Relaxed crystal structures

MnO2 (I4/m), relaxed in r2SCAN+rVV10:
{"group": "I4/m", "cell": {"a": 9.657, "c": 2.841}, "sites": [["Mn", "8h", 0.3491, 0.1684, 0], ["O", "8h", 0.1548, 0.2024, 0], ["O", "8h", 0.5422, 0.1623, 0]]}

Ni4MnO5 (I4/m), relaxed in r2SCAN+rVV10:
{"group": "I4/m", "cell": {"a": 6.64, "c": 4.19}, "sites": [["Mn", "2a", 0, 0, 0], ["Ni", "8h", 0.1985, 0.3988, 0], ["O", "2b", 0, 0, 0.5], ["O", "8h", 0.3082, 0.1038, 0]]}

Sr2MnRuO6 (I4/m), relaxed in r2SCAN+rVV10:
{"group": "I4/m", "cell": {"a": 5.387, "c": 8.081}, "sites": [["Sr", "4d", 0, 0.5, 0.25], ["Mn", "2a", 0, 0, 0], ["Ru", "2b", 0, 0, 0.5], ["O", "4e", 0, 0, 0.2562], ["O", "8h", 0.2053, 0.2888, 0]]}

Mn4ThN4 (I4/m), relaxed in r2SCAN+rVV10:
{"group": "I4/m", "cell": {"a": 8.098, "c": 3.219}, "sites": [["Th", "2a", 0, 0, 0], ["Mn", "8h", 0.164, 0.3678, 0], ["N", "8h", 0.4073, 0.2703, 0]]}

Li8Mn2ON4 (I4/m), relaxed in r2SCAN+rVV10:
{"group": "I4/m", "cell": {"a": 7.469, "c": 4.672}, "sites": [["Li", "16i", 0.1089, 0.1877, 0.2457], ["Mn", "4d", 0, 0.5, 0.25], ["N", "8h", 0.1846, 0.4129, 0], ["O", "2a", 0, 0, 0]]}

Mg8Mn2Ge5 (I4/m), relaxed in r2SCAN+rVV10:
{"group": "I4/m", "cell": {"a": 9.926, "c": 6.277}, "sites": [["Mg", "16i", 0.0997, 0.2021, 0.2512], ["Mn", "4d", 0, 0.5, 0.25], ["Ge", "8h", 0.1929, 0.4033, 0], ["Ge", "2a", 0, 0, 0]]}

Mg8Mn2Si5 (I4/m), relaxed in r2SCAN+rVV10:
{"group": "I4/m", "cell": {"a": 9.852, "c": 6.234}, "sites": [["Mg", "16i", 0.1005, 0.202, 0.2519], ["Mn", "4d", 0, 0.5, 0.25], ["Si", "8h", 0.19, 0.4049, 0], ["Si", "2a", 0, 0, 0]]}

Li9Mn2P4Cl (I4/m), relaxed in r2SCAN+rVV10:
{"group": "I4/m", "cell": {"a": 9.268, "c": 5.806}, "sites": [["Li", "16i", 0.1148, 0.218, 0.2507], ["Li", "2b", 0, 0, 0.5], ["Mn", "4d", 0, 0.5, 0.25], ["P", "8h", 0.2036, 0.4148, 0], ["Cl", "2a", 0, 0, 0]]}

Li9Mn2P4H (I4/m), relaxed in r2SCAN+rVV10:
{"group": "I4/m", "cell": {"a": 9.173, "c": 5.769}, "sites": [["Li", "16i", 0.1137, 0.2132, 0.244], ["Li", "2b", 0, 0, 0.5], ["Mn", "4d", 0, 0.5, 0.25], ["P", "8h", 0.2052, 0.415, 0], ["H", "2a", 0, 0, 0]]}
